Relaxed structures from a DFT study of Mn on In's site at the I1 stacking fault on (0001) in InN (P63mc)

They can include metastable forms and reference structures, such as a clean host or a free molecule. Learned potentials proposed many of the starting structures, and made any amorphous part.

A guest at one site (In107MnN108, charge -1, net moment 5 μB), relaxed in r2SCAN:
216
Lattice="10.6427 -6.1446 0 0 12.2892 0 -1.7738 1.0241 25.7689" pbc="T T T"
N 3.548 0.002 2.146
N 1.777 3.07 2.144
N 5.319 3.07 2.146
N 5.322 -3.073 2.158
N 8.87 -3.073 2.158
N 7.096 -0.001 2.158
N 8.869 3.071 2.159
N 0.001 6.143 2.158
N 3.548 6.145 2.158
N 7.095 6.144 2.159
N 1.774 9.216 2.159
N -0.001 12.288 2.158
In 7.096 -4.097 2.843
In 1.777 -1.022 2.838
In 5.318 -1.022 2.838
In 8.869 -1.025 2.843
In 0.005 2.049 2.838
In 3.548 2.047 2.838
In 7.091 2.049 2.838
In 1.775 5.115 2.838
In 5.321 5.115 2.838
In 8.869 5.12 2.844
In 0 8.192 2.843
In 3.548 8.192 2.844
N 7.095 -4.097 5.018
N 1.775 -1.024 5.015
N 5.321 -1.024 5.014
N 8.869 -1.025 5.018
N 0.001 2.048 5.014
N 3.548 2.048 5.015
N 7.095 2.048 5.014
N 1.774 5.119 5.014
N 5.321 5.119 5.014
N 8.869 5.12 5.018
N 0 8.192 5.018
N 3.548 8.192 5.018
In 5.321 -3.072 5.705
In 8.87 -3.073 5.705
In 0.001 0 5.704
In 3.548 0 5.705
In 7.094 0 5.704
In 1.774 3.071 5.704
In 5.321 3.071 5.705
In 8.868 3.071 5.705
In 0.001 6.143 5.705
In 3.548 6.143 5.704
In 7.094 6.143 5.705
In 1.774 9.217 5.705
N 5.321 -3.072 7.878
N 8.869 -3.073 7.878
N 0 -0.001 7.877
N 3.548 -0.001 7.878
N 7.095 0 7.877
N 1.774 3.072 7.877
N 5.322 3.072 7.877
N 8.869 3.072 7.878
N 0 6.144 7.878
N 3.548 6.144 7.877
N 7.095 6.144 7.878
N 1.774 9.217 7.878
In 7.095 -4.097 8.57
In 1.774 -1.024 8.57
In 5.322 -1.024 8.57
In 8.869 -1.024 8.57
In 0 2.048 8.569
In 3.548 2.048 8.569
In 7.095 2.047 8.57
In 1.774 5.12 8.569
In 5.321 5.12 8.57
In 8.869 5.12 8.57
In 0 8.193 8.57
In 3.547 8.193 8.57
N 1.774 -1.024 10.741
N 5.322 -1.025 10.741
N 8.869 -1.024 10.74
N -0.001 2.048 10.739
N 3.548 2.048 10.739
N 7.096 2.047 10.741
N 1.774 5.121 10.739
N 5.321 5.12 10.74
N 8.868 5.12 10.74
N 0 8.193 10.74
N 3.547 8.193 10.74
N 7.094 8.192 10.741
In 5.321 -3.073 11.44
In 8.868 -3.073 11.438
In -0.001 0 11.438
In 3.548 0 11.438
In 7.095 0 11.44
In 1.773 3.072 11.436
In 5.321 3.072 11.438
In 8.869 3.072 11.44
In 0 6.145 11.438
In 3.547 6.145 11.438
In 7.094 6.144 11.44
In 1.774 9.217 11.44
N 5.321 -3.072 13.615
N 8.868 -3.073 13.612
N 3.548 0 13.612
N 7.095 0 13.615
N 1.773 3.072 13.61
N 5.322 3.071 13.612
N 8.868 3.072 13.615
N 0 6.146 13.612
N 3.547 6.146 13.612
N 7.094 6.144 13.615
N 1.773 9.217 13.615
N -0.002 12.289 13.612
In 8.869 -5.12 14.319
In 3.547 -2.047 14.32
In 7.095 -2.049 14.319
In 1.773 1.024 14.314
In 5.32 1.024 14.32
In 8.869 1.024 14.319
In -0.001 4.096 14.314
In 3.547 4.097 14.313
In 7.094 4.096 14.319
In 1.773 7.168 14.319
In 5.32 7.168 14.319
In -0.001 10.242 14.319
N 8.869 -5.12 16.486
N 3.547 -2.046 16.487
N 7.096 -2.049 16.486
N 1.773 1.024 16.477
N 5.319 1.025 16.487
N 8.87 1.023 16.486
N -0.001 4.096 16.477
N 3.547 4.097 16.477
N 7.093 4.095 16.486
N 1.773 7.167 16.486
N 5.319 7.168 16.486
N -0.001 10.243 16.486
In 5.32 -3.072 17.186
In 8.873 -3.071 17.188
In 0.003 0.003 17.189
In 3.542 0.004 17.189
In 7.094 0 17.184
In 1.773 3.073 17.179
In 5.316 3.074 17.189
In 8.868 3.072 17.186
In 0 6.14 17.188
In 3.546 6.14 17.189
In 7.095 6.145 17.184
In 1.773 9.216 17.184
N 7.095 0 19.35
N 1.773 3.073 19.331
N 7.093 6.144 19.35
N 1.773 9.218 19.35
N 5.32 -3.072 19.352
N 8.876 -3.07 19.353
N 0.005 0.006 19.354
N 3.539 0.007 19.355
N 5.311 3.075 19.354
N 8.868 3.072 19.352
N 0.002 6.136 19.353
N 3.544 6.136 19.353
In 8.868 -5.12 20.046
In 7.1 -2.051 20.049
In 3.546 -2.042 20.049
In 5.32 1.025 20.047
In 8.873 1.02 20.049
In 7.088 4.094 20.049
In 1.773 7.168 20.046
In 5.315 7.165 20.049
In 0 10.247 20.049
In 1.772 1.045 20.082
In 0.015 4.086 20.08
In 3.53 4.087 20.085
N 7.102 -2.053 22.215
N 3.546 -2.036 22.216
N 5.323 1.023 22.212
N 8.879 1.017 22.215
N 1.769 1.1 22.243
N 0.064 4.055 22.239
N 3.483 4.061 22.243
N 7.087 4.09 22.216
N 1.774 7.171 22.212
N 5.312 7.166 22.215
N 8.864 7.166 22.212
N -0.001 10.25 22.215
In 5.32 -3.071 22.899
In 8.903 -3.068 22.894
In 0.019 0.026 22.895
In 3.524 0.03 22.895
In 7.096 -0.001 22.899
Mn 1.771 3.069 22.914
In 5.285 3.079 22.895
In 8.869 3.071 22.899
In 0.014 6.108 22.894
In 3.535 6.112 22.895
In 7.092 6.143 22.899
In 1.773 9.219 22.899
N 1.777 3.07 24.986
N 5.322 -3.072 25.071
N 8.87 -3.073 25.068
N 0 0 25.07
N 3.547 0 25.069
N 7.096 -0.001 25.07
N 5.322 3.072 25.069
N 8.87 3.071 25.072
N 0.001 6.142 25.068
N 3.548 6.143 25.069
N 7.095 6.143 25.071
N 1.774 9.217 25.071
In 1.773 1.05 25.729
In 0.024 4.081 25.727
In 3.526 4.082 25.728
In 7.1 -2.051 25.752
In 3.547 -2.044 25.752
In -1.772 1.024 25.751
In 5.32 1.024 25.751
In 7.092 4.094 25.752
In -1.77 7.164 25.752
In 1.774 7.166 25.751
In 5.318 7.166 25.752
In 0.001 10.244 25.753

A guest at one site (In107MnN108, charge -1, net moment 5 μB), relaxed in r2SCAN:
216
Lattice="10.6427 -6.1446 0 0 12.2892 0 -1.7738 1.0241 25.7689" pbc="T T T"
N 5.321 -3.072 2.16
N 8.867 -3.072 2.157
N 3.547 -0.001 2.157
N 7.094 0 2.16
N 1.773 3.072 2.155
N 5.322 3.073 2.157
N 8.868 3.072 2.16
N -0.002 6.145 2.157
N 3.548 6.145 2.157
N 7.095 6.145 2.16
N 1.773 9.217 2.16
N 0 12.288 2.157
In 7.095 -4.096 2.858
In 1.773 -1.023 2.859
In 5.32 -1.024 2.859
In 8.869 -1.024 2.858
In -0.001 2.048 2.852
In 3.547 2.048 2.852
In 7.094 2.049 2.858
In 1.773 5.121 2.852
In 5.321 5.12 2.858
In 8.869 5.121 2.859
In -0.001 8.192 2.858
In 3.547 8.192 2.858
N 7.096 -4.095 5.025
N 1.773 -1.022 5.026
N 5.319 -1.023 5.026
N 8.87 -1.025 5.025
N -0.001 2.048 5.016
N 3.548 2.048 5.016
N 7.093 2.049 5.026
N 1.773 5.121 5.016
N 5.32 5.12 5.025
N 8.87 5.122 5.026
N -0.001 8.191 5.025
N 3.547 8.192 5.025
In 5.321 -3.072 5.725
In 8.873 -3.074 5.728
In 0 0.006 5.728
In 3.546 0.006 5.728
In 7.095 0 5.723
In 1.773 3.072 5.716
In 5.316 3.071 5.728
In 8.869 3.073 5.725
In 0.003 6.142 5.727
In 3.543 6.142 5.727
In 7.094 6.145 5.723
In 1.773 9.218 5.723
N 5.321 -3.071 7.891
N 8.877 -3.074 7.892
N 0.002 0.01 7.893
N 3.545 0.01 7.894
N 7.094 0.001 7.889
N 1.773 3.072 7.868
N 5.313 3.07 7.892
N 8.869 3.072 7.891
N 0.006 6.138 7.892
N 3.542 6.139 7.891
N 7.096 6.146 7.889
N 1.773 9.217 7.889
In 7.1 -4.093 8.588
In 1.773 -1.023 8.587
In 5.316 -1.02 8.588
In 8.869 -1.025 8.587
In 0.016 2.059 8.623
In 3.529 2.06 8.62
In 7.089 2.051 8.588
In 1.774 5.101 8.618
In 5.321 5.121 8.586
In 8.874 5.124 8.589
In 0.001 8.187 8.588
In 3.546 8.187 8.588
N 7.101 -4.09 10.754
N 5.31 -1.017 10.754
N 8.867 -1.024 10.752
N 0.065 2.087 10.781
N 3.48 2.093 10.78
N 7.087 2.053 10.754
N 1.778 5.039 10.776
N 5.324 5.122 10.751
N 8.878 5.124 10.754
N 0.001 8.179 10.754
N 3.547 8.183 10.754
N 1.773 11.264 10.752
In 5.32 -3.071 11.442
In 8.903 -3.08 11.438
In 0.01 0.035 11.438
In 3.533 0.037 11.438
In 7.094 0 11.441
In 5.288 3.067 11.437
In 8.87 3.07 11.442
In 0.026 6.112 11.436
In 3.524 6.116 11.436
In 7.097 6.146 11.441
In 1.773 9.216 11.441
Mn 1.778 3.072 11.456
N 1.774 3.068 13.535
N 8.869 -3.073 13.618
N 0 -0.001 13.618
N 3.546 0 13.618
N 7.094 -0.001 13.619
N 5.32 3.072 13.618
N 8.869 3.07 13.62
N 0.001 6.14 13.616
N 3.547 6.141 13.617
N 7.095 6.144 13.619
N 1.773 9.215 13.619
N 5.32 9.216 13.62
In 8.87 -5.121 14.308
In 7.098 -2.051 14.307
In 3.546 -2.045 14.307
In 1.772 1.049 14.285
In 5.319 1.024 14.308
In 8.872 1.019 14.306
In 0.023 4.08 14.283
In 3.523 4.081 14.282
In 7.091 4.094 14.307
In 1.773 7.164 14.307
In 5.317 7.164 14.306
In 0 10.243 14.307
N 7.095 -2.05 16.482
N 1.773 1.025 16.47
N 5.321 1.022 16.482
N 8.869 1.022 16.481
N 0.002 4.093 16.469
N 3.545 4.094 16.469
N 7.095 4.095 16.481
N 1.773 7.168 16.481
N 5.32 7.167 16.481
N 8.868 7.167 16.483
N -0.001 10.24 16.482
N 3.547 10.24 16.481
In 8.873 -3.072 17.162
In 0.003 0.001 17.163
In 3.544 0.001 17.162
In 7.095 -0.001 17.167
In 1.773 3.071 17.162
In 5.317 3.073 17.162
In 8.868 3.071 17.167
In 0 6.138 17.162
In 3.547 6.138 17.161
In 7.094 6.143 17.167
In 1.773 9.216 17.167
In 5.321 9.216 17.167
N 8.869 -3.073 19.338
N 0 -0.001 19.338
N 3.546 -0.001 19.338
N 7.095 -0.001 19.341
N 1.773 3.071 19.339
N 5.32 3.072 19.338
N 8.868 3.071 19.341
N -0.001 6.143 19.338
N 3.547 6.143 19.338
N 7.094 6.143 19.341
N 1.773 9.216 19.341
N 5.321 9.216 19.341
In 8.869 -5.121 20.027
In 3.547 -2.048 20.028
In 7.095 -2.05 20.028
In 1.773 1.023 20.028
In 5.32 1.024 20.027
In 8.869 1.023 20.028
In 0 4.095 20.028
In 3.547 4.095 20.028
In 7.094 4.095 20.028
In 1.773 7.167 20.027
In 5.32 7.167 20.028
In -0.001 10.241 20.028
N 8.868 -5.121 22.2
N 3.547 -2.049 22.201
N 7.094 -2.049 22.201
N 1.773 1.023 22.201
N 5.32 1.024 22.2
N 8.868 1.024 22.201
N 0 4.096 22.201
N 3.547 4.096 22.201
N 7.094 4.096 22.201
N 1.773 7.168 22.2
N 5.321 7.168 22.201
N -0.001 10.24 22.201
In 8.868 -3.073 22.892
In -0.001 -0.001 22.892
In 3.547 -0.001 22.893
In 7.094 0 22.892
In 1.774 3.071 22.892
In 5.321 3.071 22.893
In 8.868 3.072 22.893
In 0 6.144 22.892
In 3.547 6.144 22.893
In 7.094 6.144 22.893
In 1.773 9.216 22.893
In 5.321 9.216 22.893
N 8.868 -3.073 25.063
N -0.001 -0.001 25.063
N 3.548 -0.001 25.064
N 7.094 0 25.063
N 1.774 3.072 25.063
N 5.321 3.072 25.064
N 8.868 3.073 25.064
N -0.001 6.145 25.063
N 3.547 6.145 25.063
N 7.094 6.144 25.064
N 1.773 9.217 25.064
N 5.32 9.216 25.064
In 3.547 -2.049 25.76
In 7.094 -2.048 25.758
In 1.773 1.023 25.758
In 5.321 1.024 25.76
In 8.868 1.024 25.758
In -0.001 4.096 25.756
In 3.548 4.096 25.758
In 7.095 4.096 25.76
In 1.774 7.169 25.758
In 5.321 7.168 25.76
In 8.868 7.168 25.758
In -0.001 10.241 25.76

A guest at one site (In107MnN108, charge -1, net moment 5 μB), relaxed in r2SCAN:
216
Lattice="10.6427 -6.1446 0 0 12.2892 0 -1.7738 1.0241 25.7689" pbc="T T T"
N 5.322 -3.073 2.156
N 8.869 -3.072 2.156
N 0 0 2.155
N 3.548 0 2.155
N 7.096 0 2.156
N 1.774 3.072 2.155
N 5.322 3.072 2.156
N 8.869 3.072 2.156
N 0 6.144 2.156
N 3.548 6.144 2.156
N 7.095 6.144 2.156
N 1.774 9.216 2.156
In 7.095 -4.097 2.852
In 1.774 -1.025 2.85
In 5.322 -1.024 2.851
In 8.869 -1.024 2.852
In 0 2.048 2.85
In 3.548 2.048 2.85
In 7.096 2.048 2.852
In 1.774 5.12 2.851
In 5.322 5.12 2.852
In 8.869 5.12 2.851
In 0 8.192 2.852
In 3.548 8.192 2.852
N 7.095 -4.096 5.021
N 1.774 -1.024 5.018
N 5.321 -1.024 5.019
N 8.869 -1.024 5.021
N 0 2.048 5.018
N 3.548 2.048 5.018
N 7.096 2.048 5.021
N 1.774 5.12 5.019
N 5.322 5.121 5.021
N 8.87 5.121 5.019
N 0 8.193 5.021
N 3.548 8.193 5.021
In 5.321 -3.071 5.72
In 8.87 -3.073 5.719
In 0.001 0 5.718
In 3.547 0 5.718
In 7.094 0 5.72
In 1.774 3.072 5.717
In 5.321 3.072 5.719
In 8.87 3.073 5.72
In 0.001 6.144 5.719
In 3.547 6.144 5.719
In 7.096 6.144 5.719
In 1.774 9.218 5.719
N 5.32 -3.069 7.886
N 8.87 -3.073 7.885
N 0.002 0.001 7.882
N 3.546 0.002 7.882
N 7.092 0 7.886
N 1.774 3.071 7.882
N 5.32 3.072 7.885
N 8.871 3.075 7.886
N 0.002 6.143 7.886
N 3.546 6.143 7.886
N 7.098 6.145 7.886
N 1.774 9.219 7.886
In 7.095 -4.094 8.585
In 1.774 -1.021 8.591
In 5.316 -1.02 8.592
In 8.868 -1.024 8.584
In 0.002 2.047 8.591
In 3.546 2.048 8.59
In 7.096 2.05 8.585
In 1.774 5.115 8.591
In 5.323 5.121 8.584
In 8.875 5.124 8.592
In 0.001 8.192 8.585
In 3.547 8.192 8.585
N 7.091 -4.093 10.749
N 8.865 -1.022 10.749
N 7.099 2.052 10.749
N 5.325 5.123 10.749
N 0.001 8.189 10.749
N 3.547 8.189 10.749
N 1.774 -1.022 10.752
N 5.31 -1.016 10.757
N 0 2.049 10.751
N 3.548 2.049 10.75
N 1.774 5.109 10.755
N 8.88 5.128 10.757
In 8.869 -3.072 11.45
In 5.321 3.073 11.449
In 1.774 9.219 11.45
In 5.316 -3.067 11.453
In 0.014 0.01 11.492
In 3.532 0.011 11.489
In 7.089 0.003 11.452
In 1.774 3.056 11.487
In 8.874 3.077 11.453
In 0.001 6.139 11.452
In 3.546 6.139 11.452
In 7.101 6.147 11.452
N 5.31 -3.065 13.625
N 8.866 -3.071 13.62
N 7.087 0.006 13.624
N 5.325 3.075 13.62
N 8.878 3.076 13.625
N 0 6.133 13.624
N 3.547 6.136 13.624
N 7.101 6.151 13.624
N 1.773 9.215 13.621
N 0.063 0.038 13.655
N 3.483 0.043 13.654
N 1.777 2.996 13.65
In 8.902 -5.126 14.311
In 3.532 -2.012 14.311
In 7.093 -2.047 14.314
Mn 1.777 1.025 14.319
In 5.288 1.021 14.311
In 8.869 1.023 14.315
In 0.023 4.066 14.309
In 3.526 4.069 14.309
In 7.097 4.098 14.313
In 1.773 7.167 14.313
In 5.32 7.17 14.315
In 0.012 10.275 14.311
N 1.773 1.02 16.398
N 3.547 -2.048 16.484
N 7.094 -2.049 16.485
N 5.321 1.023 16.484
N 8.869 1.022 16.487
N 0.001 4.093 16.483
N 3.547 4.094 16.483
N 7.095 4.096 16.485
N 1.773 7.167 16.485
N 5.32 7.168 16.486
N 8.869 7.167 16.484
N 0 10.24 16.484
In 0.024 0.012 17.142
In 3.523 0.013 17.142
In 1.774 3.041 17.14
In 5.317 -3.07 17.167
In 8.871 -3.075 17.166
In 7.091 0 17.168
In 5.32 3.07 17.166
In 8.872 3.073 17.167
In 0.001 6.138 17.167
In 3.546 6.139 17.167
In 7.099 6.145 17.167
In 1.773 9.218 17.167
N 5.321 -3.073 19.342
N 8.868 -3.073 19.342
N 0.002 0 19.329
N 3.546 0 19.329
N 7.095 -0.001 19.343
N 1.774 3.068 19.328
N 5.322 3.072 19.342
N 8.869 3.071 19.342
N 0 6.143 19.342
N 3.548 6.143 19.342
N 7.095 6.144 19.342
N 1.774 9.215 19.342
In 8.873 -5.123 20.021
In 3.547 -2.044 20.022
In 7.095 -2.049 20.027
In 1.773 1.023 20.021
In 5.317 1.022 20.022
In 8.869 1.023 20.027
In 0.004 4.092 20.021
In 3.543 4.092 20.021
In 7.095 4.096 20.028
In 1.774 7.168 20.027
In 5.321 7.168 20.027
In 0.001 10.245 20.022
N 8.87 -5.122 22.198
N 3.548 -2.048 22.198
N 7.095 -2.049 22.202
N 1.774 1.023 22.198
N 5.321 1.023 22.198
N 8.869 1.023 22.202
N 0.001 4.095 22.198
N 3.547 4.095 22.198
N 7.095 4.096 22.202
N 1.774 7.168 22.202
N 5.322 7.168 22.202
N 0 10.241 22.198
In 5.321 -3.073 22.889
In 8.87 -3.073 22.887
In 0.001 -0.001 22.888
In 3.547 0 22.888
In 7.095 0 22.889
In 1.774 3.071 22.888
In 5.321 3.071 22.887
In 8.87 3.072 22.889
In 0 6.143 22.889
In 3.548 6.143 22.889
In 7.096 6.144 22.889
In 1.774 9.217 22.887
N 5.321 -3.073 25.062
N 8.869 -3.073 25.061
N 0 -0.001 25.061
N 3.548 -0.001 25.062
N 7.095 0 25.062
N 1.774 3.072 25.061
N 5.322 3.072 25.061
N 8.869 3.072 25.062
N 0 6.144 25.062
N 3.548 6.144 25.062
N 7.095 6.144 25.062
N 1.774 9.216 25.061
In 3.548 -2.049 25.754
In 7.095 -2.049 25.753
In -1.773 1.024 25.753
In 1.774 1.023 25.753
In 5.321 1.024 25.754
In 0 4.096 25.753
In 3.548 4.096 25.754
In 7.095 4.096 25.753
In -1.774 7.168 25.754
In 1.774 7.168 25.753
In 5.321 7.168 25.754
In 0 10.24 25.754

A guest at one site (In107MnN108, charge -1, net moment 5 μB), relaxed in r2SCAN:
216
Lattice="10.6427 -6.1446 0 0 12.2892 0 -1.7738 1.0241 25.7689" pbc="T T T"
N 5.321 -3.07 2.164
N 8.87 -3.073 2.164
N 0.001 0.001 2.164
N 3.547 0 2.155
N 7.093 0.001 2.164
N 1.773 3.073 2.155
N 5.321 3.073 2.154
N 8.867 3.071 2.164
N 0.001 6.144 2.164
N 3.547 6.143 2.164
N 7.093 6.144 2.164
N 1.773 9.219 2.164
In 7.095 -4.096 2.863
In 1.777 -1.021 2.866
In 5.316 -1.02 2.867
In 8.868 -1.023 2.861
In 3.548 2.049 2.856
In 0.004 2.05 2.865
In 7.09 2.051 2.867
In 1.774 5.116 2.865
In 5.32 5.115 2.866
In 8.869 5.121 2.861
In -0.001 8.193 2.863
In 3.547 8.192 2.861
N 7.094 -4.096 5.029
N 1.78 -1.017 5.031
N 5.313 -1.016 5.033
N 8.869 -1.024 5.027
N 3.547 2.049 5.008
N 0.008 2.051 5.03
N 7.085 2.051 5.032
N 1.775 5.112 5.031
N 5.318 5.112 5.031
N 8.867 5.12 5.026
N -0.001 8.193 5.029
N 3.547 8.194 5.026
In 5.319 -3.066 5.726
In 8.874 -3.074 5.725
In -0.001 0 5.723
In 7.094 0.001 5.724
In 8.863 3.07 5.726
In 0.004 6.141 5.725
In 3.547 6.144 5.723
In 7.089 6.141 5.726
In 1.774 9.223 5.726
In 3.546 0.022 5.76
In 1.79 3.062 5.757
In 5.303 3.063 5.762
N 5.32 -3.059 7.892
N 8.877 -3.077 7.892
N 7.097 -0.001 7.889
N 3.542 0.08 7.922
N 1.841 3.029 7.917
N 5.254 3.035 7.922
N 8.861 3.066 7.892
N 0.01 6.137 7.892
N 3.548 6.148 7.888
N 7.086 6.142 7.892
N 1.773 9.226 7.892
N -0.005 12.287 7.888
In 7.094 -4.095 8.576
In 1.792 -0.998 8.573
In 5.298 -0.993 8.573
In 8.87 -1.025 8.576
Mn 3.545 2.045 8.59
In 0.034 2.052 8.571
In 7.06 2.054 8.572
In 1.789 5.085 8.571
In 5.309 5.088 8.572
In 8.865 5.119 8.576
In 0 8.191 8.576
In 3.547 8.195 8.577
N 7.095 -4.096 10.747
N 1.774 -1.024 10.745
N 5.321 -1.023 10.745
N 8.87 -1.025 10.747
N 0.001 2.047 10.744
N 3.551 2.046 10.652
N 7.096 2.047 10.745
N 1.776 5.118 10.743
N 5.321 5.12 10.745
N 8.868 5.119 10.747
N 0.001 8.191 10.747
N 3.548 8.193 10.747
In 5.321 -3.068 11.433
In 8.874 -3.075 11.432
In 0.001 0 11.433
In 3.547 0.025 11.407
In 7.094 0 11.432
In 1.798 3.057 11.404
In 5.3 3.059 11.405
In 8.866 3.069 11.433
In 0.005 6.14 11.432
In 3.548 6.142 11.432
In 7.092 6.142 11.433
In 1.774 9.22 11.433
N 5.322 -3.072 13.613
N 8.87 -3.073 13.613
N 0 -0.001 13.614
N 3.548 0.003 13.599
N 7.097 -0.001 13.614
N 1.778 3.07 13.597
N 5.319 3.07 13.598
N 8.869 3.071 13.613
N 0.002 6.144 13.613
N 3.548 6.145 13.613
N 7.095 6.144 13.614
N 1.774 9.217 13.614
In 8.869 -5.122 14.306
In 3.548 -2.043 14.299
In 7.097 -2.049 14.306
In 1.777 1.025 14.299
In 5.32 1.025 14.298
In 8.87 1.023 14.305
In 0.007 4.092 14.298
In 3.548 4.093 14.298
In 7.09 4.093 14.299
In 1.775 7.169 14.306
In 5.321 7.169 14.306
In 0 10.241 14.306
N 8.869 -5.121 16.479
N 3.548 -2.047 16.475
N 7.096 -2.049 16.479
N 1.775 1.024 16.475
N 5.322 1.024 16.474
N 8.87 1.024 16.479
N 0.002 4.095 16.474
N 3.548 4.096 16.474
N 7.095 4.095 16.475
N 1.774 7.169 16.479
N 5.322 7.169 16.479
N 0 10.241 16.479
In 5.321 -3.072 17.166
In 8.871 -3.072 17.166
In 0.002 0 17.166
In 3.548 0 17.165
In 7.095 0 17.166
In 1.775 3.072 17.165
In 5.321 3.072 17.165
In 8.868 3.072 17.166
In 0.001 6.143 17.166
In 3.548 6.143 17.166
In 7.095 6.143 17.166
In 1.775 9.218 17.166
N 5.322 -3.072 19.339
N 8.869 -3.072 19.339
N 0.001 0 19.339
N 3.548 0 19.338
N 7.095 0 19.339
N 1.774 3.072 19.338
N 5.322 3.072 19.338
N 8.869 3.072 19.339
N 0 6.144 19.339
N 3.548 6.144 19.339
N 7.095 6.144 19.339
N 1.775 9.217 19.339
In 8.869 -5.121 20.03
In 3.548 -2.048 20.031
In 7.095 -2.048 20.031
In 1.774 1.024 20.03
In 5.322 1.024 20.031
In 8.869 1.024 20.031
In 0.001 4.096 20.031
In 3.548 4.096 20.03
In 7.095 4.096 20.031
In 1.774 7.169 20.03
In 5.322 7.169 20.031
In 0 10.241 20.031
N 8.869 -5.121 22.201
N 3.548 -2.049 22.202
N 7.095 -2.048 22.202
N 1.774 1.024 22.201
N 5.322 1.024 22.201
N 8.869 1.024 22.202
N 0 4.097 22.201
N 3.548 4.097 22.201
N 7.096 4.097 22.202
N 1.774 7.169 22.201
N 5.322 7.169 22.202
N 0 10.24 22.202
In 5.322 -3.072 22.898
In 8.869 -3.073 22.896
In 0 0 22.896
In 3.548 0 22.896
In 7.095 0 22.898
In 1.774 3.072 22.894
In 5.322 3.072 22.896
In 8.869 3.072 22.898
In 0 6.145 22.896
In 3.548 6.145 22.896
In 7.095 6.145 22.898
In 1.774 9.217 22.898
N 5.321 -3.072 25.067
N 8.868 -3.073 25.064
N -0.001 0 25.064
N 3.548 0 25.065
N 7.095 0 25.068
N 1.774 3.072 25.062
N 5.322 3.072 25.064
N 8.869 3.072 25.067
N 0 6.146 25.064
N 3.547 6.146 25.064
N 7.095 6.145 25.068
N 1.774 9.217 25.068
In 3.548 -2.047 25.765
In 7.096 -2.049 25.765
In -1.774 1.024 25.765
In 1.774 1.024 25.76
In 5.321 1.025 25.766
In -0.001 4.097 25.759
In 3.548 4.097 25.759
In 7.094 4.096 25.765
In -1.773 7.169 25.765
In 1.774 7.168 25.765
In 5.32 7.169 25.765
In 0 10.242 25.765
